Relaxed structures: Pm-3m LaPd3(110) on P63/mmc Mo2GaC(10-10)

3 cells of LaPd3(110) on 2 of Mo2GaC(10-10), with [1-10] along [1-210]; the film is strained by +4.4% and +3.0% in the plane and −2.5% along its normal. The learned potential PET-MAD placed the film on the substrate, for up to three pairs of terminations. DFT then relaxed up to 6 Å on each side of the interface, with the rest of the substrate held and the rest of the film rigid, and the same atoms of each slab alone.

The interface (20 C, 20 Ga, 12 La, 40 Mo and 36 Pd atoms), relaxed in r2SCAN+rVV10:
128
Lattice="6.0923 0 0 0 13.104 0 0 0 38.4" pbc="T T F"
Ga 0.005 9.828 7.128
Ga 3.051 9.828 7.128
Mo 1.524 7.93 8.242
Mo 4.57 7.93 8.242
Mo 1.523 11.73 8.243
Mo 4.569 11.73 8.243
C 0 6.566 8.668
C 3.046 6.566 8.668
C 3.045 13.089 8.665
C 6.091 13.089 8.665
Mo 1.524 1.058 9.647
Mo 4.57 1.058 9.647
Mo 1.523 5.49 9.649
Mo 4.569 5.49 9.649
Ga 1.519 9.828 9.997
Ga 4.565 9.828 9.997
Ga 0.005 3.277 10.192
Ga 3.051 3.277 10.192
Mo 0 11.975 10.65
Mo 3.046 11.975 10.65
Mo 0 7.68 10.652
Mo 3.046 7.68 10.652
C 1.522 0.128 11.428
C 4.568 0.128 11.428
C 1.521 6.42 11.428
C 4.567 6.42 11.428
Mo 3.045 1.239 12.372
Mo 6.091 1.239 12.372
Mo 3.044 5.309 12.374
Mo 6.09 5.309 12.374
Ga 0 9.829 12.39
Ga 3.046 9.829 12.39
Ga 1.523 3.276 13.204
Ga 4.569 3.276 13.204
Mo 1.523 7.725 13.204
Mo 4.569 7.725 13.204
Mo 1.523 11.931 13.204
Mo 4.569 11.931 13.204
C 0 0 14.083
C 3.046 0 14.083
C 0 6.552 14.083
C 3.046 6.552 14.083
Mo 1.523 1.173 14.962
Mo 4.569 1.173 14.962
Mo 1.523 5.379 14.962
Mo 4.569 5.379 14.962
Ga 1.523 9.828 14.962
Ga 4.569 9.828 14.962
Ga 0.012 3.27 15.814
Ga 3.035 3.271 15.813
Mo 3.052 7.785 15.841
Mo 6.086 7.785 15.841
Mo 0.018 11.883 15.81
Mo 3.028 11.883 15.81
C 1.523 6.641 16.75
C 4.569 13.007 16.726
C 4.569 6.648 16.768
C 1.523 13.007 16.75
Mo 0.003 1.125 17.532
Mo 3.044 1.126 17.532
Mo -0.001 5.408 17.508
Mo 3.047 5.408 17.508
Ga 3.061 9.841 17.637
Ga 6.079 9.84 17.636
Ga 4.569 3.266 18.183
Ga 1.523 3.218 18.348
Mo 4.57 11.998 18.491
Mo 1.524 7.678 18.566
Mo 4.57 7.704 18.608
Mo 1.523 12.005 18.633
C 3.086 0.082 19.425
C 6.053 0.081 19.427
C 3.056 6.493 19.411
C 6.084 6.493 19.411
Mo 4.57 5.121 19.934
Mo 4.57 1.49 19.97
Mo 1.524 5.169 19.956
Mo 1.523 1.239 20.137
Pd 0.093 9.878 20.1
Pd 2.957 9.877 20.101
Ga 0.093 3.289 21.326
Ga 2.956 3.29 21.327
Pd 0.143 7.325 21.34
Pd 2.913 7.323 21.34
Pd 1.518 11.899 21.631
La 4.563 12.208 21.61
Pd 0.137 1.114 22.578
Pd 2.903 1.115 22.579
Pd 1.53 9.385 22.606
Pd 1.526 5.192 22.721
La 4.577 9.273 22.671
La 4.572 5.404 22.95
Pd 3.066 11.709 24.098
Pd 6.073 11.711 24.099
Pd 3.178 3.222 24.193
Pd 5.968 3.221 24.194
Pd 0.081 7.449 24.207
Pd 2.976 7.451 24.207
Pd 4.57 0.859 25.148
La 1.524 0.93 25.399
Pd 4.573 9.65 25.541
La 1.528 5.251 25.637
La 1.526 9.699 25.559
Pd 4.575 5.358 25.667
Pd 0.008 3.121 26.998
Pd 3.048 3.123 26.996
Pd 0.008 7.489 26.998
Pd 3.048 7.491 26.996
Pd 0.008 11.857 26.998
Pd 3.048 11.858 26.996
La 4.572 0.938 28.397
La 4.572 5.306 28.397
La 4.572 9.674 28.397
Pd 1.525 0.935 28.502
Pd 1.525 5.303 28.502
Pd 1.525 9.671 28.502
Pd 0.07 3.122 29.961
Pd 2.985 3.12 29.957
Pd 0.07 7.49 29.961
Pd 2.985 7.488 29.957
Pd 0.07 11.858 29.961
Pd 2.985 11.856 29.957
Pd 4.577 0.931 31.113
Pd 4.577 5.299 31.113
Pd 4.577 9.667 31.113
La 1.531 0.945 31.297
La 1.531 5.313 31.297
La 1.531 9.681 31.297

The strained slab of Pm-3m LaPd3(110) alone (12 La and 36 Pd atoms), relaxed in r2SCAN+rVV10:
48
Lattice="6.0923 0 0 0 13.104 0 0 0 23.04" pbc="T T F"
Pd 0.138 3.118 6.629
Pd 2.908 3.118 6.632
Pd 0.137 7.486 6.629
Pd 2.907 7.487 6.632
Pd 0.137 11.855 6.629
Pd 2.907 11.854 6.632
La 4.571 0.934 7.615
La 4.571 5.302 7.615
La 4.57 9.67 7.615
Pd 1.523 0.934 7.793
Pd 1.524 5.302 7.794
Pd 1.522 9.67 7.793
Pd 3.12 3.119 9.298
Pd 6.033 3.119 9.297
Pd 3.12 7.486 9.299
Pd 6.033 7.487 9.297
Pd 3.121 11.855 9.299
Pd 6.033 11.854 9.297
La 1.529 0.934 10.614
Pd 4.576 0.935 10.629
La 1.529 5.303 10.614
Pd 4.576 5.303 10.629
La 1.53 9.671 10.614
Pd 4.576 9.671 10.629
Pd 0.011 3.119 12.097
Pd 3.051 3.12 12.094
Pd 0.011 7.487 12.097
Pd 3.051 7.488 12.094
Pd 0.011 11.855 12.097
Pd 3.051 11.856 12.094
La 4.574 0.935 13.495
La 4.574 5.303 13.495
La 4.574 9.671 13.495
Pd 1.528 0.932 13.6
Pd 1.528 5.3 13.6
Pd 1.528 9.668 13.6
Pd 0.073 3.12 15.059
Pd 2.987 3.117 15.056
Pd 0.073 7.488 15.059
Pd 2.987 7.485 15.056
Pd 0.073 11.856 15.059
Pd 2.987 11.853 15.056
Pd 4.579 0.928 16.212
Pd 4.579 5.296 16.212
Pd 4.579 9.664 16.212
La 1.534 0.943 16.395
La 1.534 5.311 16.395
La 1.534 9.678 16.395

The interface (20 C, 20 Ga, 12 La, 40 Mo and 36 Pd atoms), relaxed in r2SCAN+rVV10:
128
Lattice="6.0923 0 0 0 13.104 0 0 0 38.4" pbc="T T F"
Ga 0.005 9.828 6.742
Ga 3.051 9.828 6.742
Mo 1.524 7.93 7.856
Mo 4.57 7.93 7.856
Mo 1.523 11.73 7.857
Mo 4.569 11.73 7.857
C 0 6.566 8.282
C 3.046 6.566 8.282
C 3.045 13.089 8.28
C 6.091 13.089 8.28
Mo 1.524 1.058 9.261
Mo 4.57 1.058 9.261
Mo 1.523 5.49 9.264
Mo 4.569 5.49 9.264
Ga 1.519 9.828 9.611
Ga 4.565 9.828 9.611
Ga 0.005 3.277 9.806
Ga 3.051 3.277 9.806
Mo 0 7.68 10.266
Mo 3.046 7.68 10.266
Mo 0 11.975 10.264
Mo 3.046 11.975 10.264
C 1.522 0.128 11.042
C 4.568 0.128 11.042
C 1.521 6.42 11.042
C 4.567 6.42 11.042
Mo 3.045 1.239 11.986
Mo 6.091 1.239 11.986
Mo 3.044 5.309 11.989
Mo 6.09 5.309 11.989
Ga 0 9.829 12.004
Ga 3.046 9.829 12.004
Ga 1.523 3.276 12.818
Ga 4.569 3.276 12.818
Mo 1.523 7.725 12.818
Mo 4.569 7.725 12.818
Mo 1.523 11.931 12.818
Mo 4.569 11.931 12.818
C 0 0 13.697
C 3.046 0 13.697
C 0 6.552 13.697
C 3.046 6.552 13.697
Mo 1.523 1.173 14.577
Mo 4.569 1.173 14.577
Mo 1.523 5.379 14.577
Mo 4.569 5.379 14.577
Ga 1.523 9.828 14.577
Ga 4.569 9.828 14.577
Ga 0.005 3.273 15.386
Ga 3.045 3.272 15.412
Mo 3.038 7.793 15.446
Mo 6.086 11.848 15.441
Mo 3.038 11.854 15.439
Mo 6.085 7.799 15.455
C 1.522 13.001 16.338
C 4.557 12.99 16.349
C 1.524 6.642 16.35
C 4.558 6.65 16.359
Mo 3.041 1.137 17.116
Mo 6.087 1.121 17.106
Mo 3.042 5.391 17.115
Mo 6.09 5.409 17.111
Ga 2.82 9.817 17.295
Ga 6.051 9.812 17.721
Ga 1.477 3.262 17.785
Ga 4.598 3.264 17.753
Mo 1.466 7.579 18.191
Mo 4.581 7.556 18.226
Mo 1.459 12.047 18.171
Mo 4.568 12.067 18.208
C 3.016 0.039 19.097
C 6.048 0.138 19.101
C 6.056 6.374 19.123
C 3.022 6.466 19.09
Mo 1.547 1.429 19.542
Mo 4.486 1.467 19.519
Mo 4.492 5.043 19.532
Pd 3.978 9.811 19.488
Mo 1.552 5.077 19.55
Ga 6.075 3.239 20.822
Pd 2.724 7.685 20.781
Pd 2.659 11.884 20.761
Ga 3.025 3.233 21.083
La 0.545 9.765 21.211
La 6.042 0.39 22
La 6.052 6.039 22.041
Pd 3.058 0.983 22.097
Pd 3.054 5.464 22.11
Pd 3.467 9.798 22.155
Pd 1.391 3.21 23.218
Pd 4.654 3.209 23.244
Pd 1.636 7.734 23.417
Pd 1.626 11.8 23.416
Pd 4.559 7.671 23.488
Pd 4.596 11.87 23.504
Pd 0.019 9.754 24.684
Pd 6.061 1.07 24.811
Pd 6.052 5.329 24.824
La 3.012 1.071 24.876
La 3.007 5.332 24.884
La 3.037 9.763 24.963
Pd 1.497 3.203 26.282
Pd 4.543 3.203 26.282
Pd 1.497 7.571 26.282
Pd 4.543 7.571 26.282
Pd 1.497 11.939 26.282
Pd 4.543 11.939 26.282
La 6.065 1.018 27.695
La 6.065 5.386 27.695
La 6.065 9.754 27.695
Pd 3.062 1.018 27.768
Pd 3.062 5.386 27.768
Pd 3.062 9.754 27.768
Pd 1.639 3.205 29.028
Pd 1.639 7.573 29.028
Pd 1.639 11.941 29.028
Pd 4.48 3.202 29.246
Pd 4.48 7.57 29.246
Pd 4.48 11.938 29.246
Pd 5.825 1.015 30.436
Pd 5.825 5.383 30.436
Pd 5.825 9.751 30.436
La 2.852 1.022 30.71
La 2.852 5.39 30.71
La 2.852 9.758 30.71
Pd 0.752 3.199 31.525
Pd 0.752 7.567 31.525
Pd 0.752 11.935 31.525

The strained slab of Pm-3m LaPd3(110) alone (12 La and 36 Pd atoms), relaxed in r2SCAN+rVV10:
48
Lattice="6.0923 0 0 0 13.104 0 0 0 24" pbc="T T F"
Pd 4.632 6.442 6.571
Pd 3.053 2.509 7.352
Pd 3.011 10.373 7.385
La 5.931 4.236 7.704
Pd 2.627 7.819 7.725
La 5.92 8.686 7.71
Pd 2.638 5.053 7.752
La 5.811 13.023 7.764
Pd 2.769 13.002 7.944
Pd 1.236 2.031 9.256
Pd 4.429 6.466 9.337
Pd 1.216 10.912 9.271
Pd 4.591 2.013 9.365
Pd 1.03 6.462 9.408
Pd 4.582 10.934 9.36
Pd 5.873 4.227 10.645
La 2.828 4.259 10.593
La 2.822 8.679 10.577
Pd 5.866 8.707 10.643
La 2.859 13.023 10.746
Pd 5.936 13.025 10.675
Pd 1.311 2.103 12.138
Pd 4.357 2.103 12.138
Pd 1.311 6.471 12.138
Pd 4.357 6.471 12.138
Pd 1.311 10.839 12.138
Pd 4.357 10.839 12.138
Pd 2.876 4.287 13.624
La 5.879 4.287 13.551
Pd 2.876 8.655 13.624
La 5.879 8.655 13.551
Pd 2.876 13.023 13.624
La 5.879 13.023 13.551
Pd 1.453 2.105 14.884
Pd 1.453 6.473 14.884
Pd 1.453 10.841 14.884
Pd 4.294 2.102 15.102
Pd 4.294 6.47 15.102
Pd 4.294 10.838 15.102
Pd 5.639 4.284 16.292
Pd 5.639 8.652 16.292
Pd 5.639 13.02 16.292
La 2.666 4.29 16.566
La 2.666 8.658 16.566
La 2.666 13.026 16.566
Pd 0.566 2.099 17.381
Pd 0.566 6.468 17.381
Pd 0.566 10.835 17.381

The interface (20 C, 20 Ga, 12 La, 40 Mo and 36 Pd atoms), relaxed in r2SCAN+rVV10:
128
Lattice="6.0923 0 0 0 13.104 0 0 0 38.4" pbc="T T F"
Ga 0.005 9.828 6.897
Ga 3.051 9.828 6.897
Mo 1.524 7.93 8.011
Mo 4.57 7.93 8.011
Mo 1.523 11.73 8.012
Mo 4.569 11.73 8.012
C 0 6.566 8.437
C 3.046 6.566 8.437
C 3.045 13.089 8.434
C 6.091 13.089 8.434
Mo 1.524 1.058 9.416
Mo 4.57 1.058 9.416
Mo 1.523 5.49 9.419
Mo 4.569 5.49 9.419
Ga 1.519 9.828 9.766
Ga 4.565 9.828 9.766
Ga 0.005 3.277 9.961
Ga 3.051 3.277 9.961
Mo 0 7.68 10.421
Mo 3.046 7.68 10.421
Mo 0 11.975 10.419
Mo 3.046 11.975 10.419
C 1.522 0.128 11.197
C 4.568 0.128 11.197
C 1.521 6.42 11.197
C 4.567 6.42 11.197
Mo 3.045 1.239 12.141
Mo 6.091 1.239 12.141
Mo 3.044 5.309 12.144
Mo 6.09 5.309 12.144
Ga 0 9.829 12.159
Ga 3.046 9.829 12.159
Ga 1.523 3.276 12.973
Ga 4.569 3.276 12.973
Mo 1.523 7.725 12.973
Mo 4.569 7.725 12.973
Mo 1.523 11.931 12.973
Mo 4.569 11.931 12.973
C 0 0 13.852
C 3.046 0 13.852
C 0 6.552 13.852
C 3.046 6.552 13.852
Mo 1.523 1.173 14.732
Mo 4.569 1.173 14.732
Mo 1.523 5.379 14.732
Mo 4.569 5.379 14.732
Ga 1.523 9.828 14.732
Ga 4.569 9.828 14.732
Ga 0 3.276 15.527
Ga 3.046 3.278 15.628
Mo 0 7.792 15.552
Mo 3.046 7.801 15.568
Mo 0 11.869 15.557
Mo 3.046 11.863 15.563
C 1.532 6.661 16.494
C 4.56 6.661 16.494
C 1.536 12.996 16.506
C 4.556 12.996 16.507
Mo 0 1.071 17.319
Mo 0 5.478 17.302
Mo 3.046 1.141 17.361
Mo 3.046 5.427 17.352
Ga 0 9.832 17.541
Ga 3.046 9.835 17.695
Ga 1.28 3.268 18
Ga 4.811 3.268 17.999
Mo 1.526 7.705 18.256
Mo 4.567 7.705 18.256
Mo 1.516 11.963 18.267
Mo 4.577 11.963 18.267
C 3.047 6.571 19.226
C 3.047 13.06 19.184
C 0 6.817 19.36
C 0 12.917 19.382
Ga 3.046 3.273 19.616
Mo 1.446 5.362 19.737
Mo 4.647 5.361 19.736
Mo 1.487 1.206 19.792
Mo 4.607 1.207 19.791
Pd 0.003 11.897 21.25
Pd 0.001 7.625 21.364
La 3.047 8.123 21.466
Ga 0.001 2.411 21.588
La 3.049 12.092 21.633
Pd 0.001 4.803 21.93
La 3.048 3.805 22.323
Pd 1.652 1.304 23.148
Pd 4.444 1.305 23.15
Pd 1.467 10.164 23.066
Pd 4.63 10.164 23.065
Pd 4.412 6.212 23.35
Pd 1.683 6.212 23.35
La 0.002 12.393 24.526
Pd 3.048 8.3 24.592
Pd 3.048 12.325 24.588
La 0.002 3.671 24.718
La 0.002 8.151 24.671
Pd 3.048 3.654 24.901
Pd 1.516 1.468 26.016
Pd 4.581 1.468 26.015
Pd 1.541 10.297 26.047
Pd 4.554 10.297 26.045
Pd 1.513 5.894 26.092
Pd 4.583 5.894 26.091
Pd 0.002 3.703 27.536
Pd 0.002 8.071 27.536
Pd 0.002 12.439 27.536
La 3.049 3.704 27.603
La 3.049 8.072 27.603
La 3.049 12.44 27.603
Pd 1.446 1.519 28.869
Pd 4.658 1.52 28.866
Pd 1.446 5.887 28.869
Pd 4.658 5.888 28.866
Pd 1.446 10.255 28.869
Pd 4.658 10.256 28.866
Pd 3.046 3.7 30.431
Pd 3.046 8.068 30.431
Pd 3.046 12.435 30.431
La 0.001 3.701 30.574
La 0.001 8.069 30.574
La 0.001 12.437 30.574
Pd 1.643 1.513 31.549
Pd 4.439 1.515 31.541
Pd 1.643 5.881 31.549
Pd 4.439 5.883 31.541
Pd 1.643 10.249 31.549
Pd 4.439 10.251 31.541

The strained slab of Pm-3m LaPd3(110) alone (12 La and 36 Pd atoms), relaxed in r2SCAN+rVV10:
48
Lattice="6.0923 0 0 0 13.104 0 0 0 23.04" pbc="T T F"
La 3.051 3.799 6.676
La 3.051 8.167 6.676
La 3.051 12.535 6.676
Pd 0.004 3.792 6.824
Pd 0.004 8.16 6.824
Pd 0.004 12.528 6.824
Pd 1.555 1.61 7.957
Pd 4.545 1.609 7.956
Pd 1.555 5.978 7.957
Pd 4.545 5.977 7.956
Pd 1.555 10.346 7.957
Pd 4.545 10.345 7.956
Pd 3.049 3.793 9.445
Pd 3.049 8.161 9.445
Pd 3.049 12.529 9.445
La 0.004 3.794 9.553
La 0.004 8.162 9.553
La 0.004 12.53 9.553
Pd 1.567 1.61 10.885
Pd 4.53 1.61 10.883
Pd 1.567 5.978 10.885
Pd 4.53 5.978 10.883
Pd 1.567 10.346 10.885
Pd 4.53 10.346 10.883
Pd 0.001 3.793 12.367
La 3.048 3.795 12.433
Pd 0.001 8.161 12.367
La 3.048 8.163 12.433
Pd 0.001 12.529 12.367
La 3.048 12.531 12.433
Pd 1.446 1.609 13.699
Pd 4.657 1.611 13.696
Pd 1.446 5.978 13.699
Pd 4.657 5.979 13.696
Pd 1.446 10.346 13.699
Pd 4.657 10.347 13.696
Pd 3.045 3.79 15.261
Pd 3.045 8.158 15.261
Pd 3.045 12.526 15.261
La 0 3.792 15.404
La 0 8.16 15.404
La 0 12.528 15.404
Pd 1.643 1.604 16.379
Pd 4.439 1.605 16.371
Pd 1.643 5.972 16.379
Pd 4.439 5.973 16.371
Pd 1.643 10.34 16.379
Pd 4.439 10.341 16.371
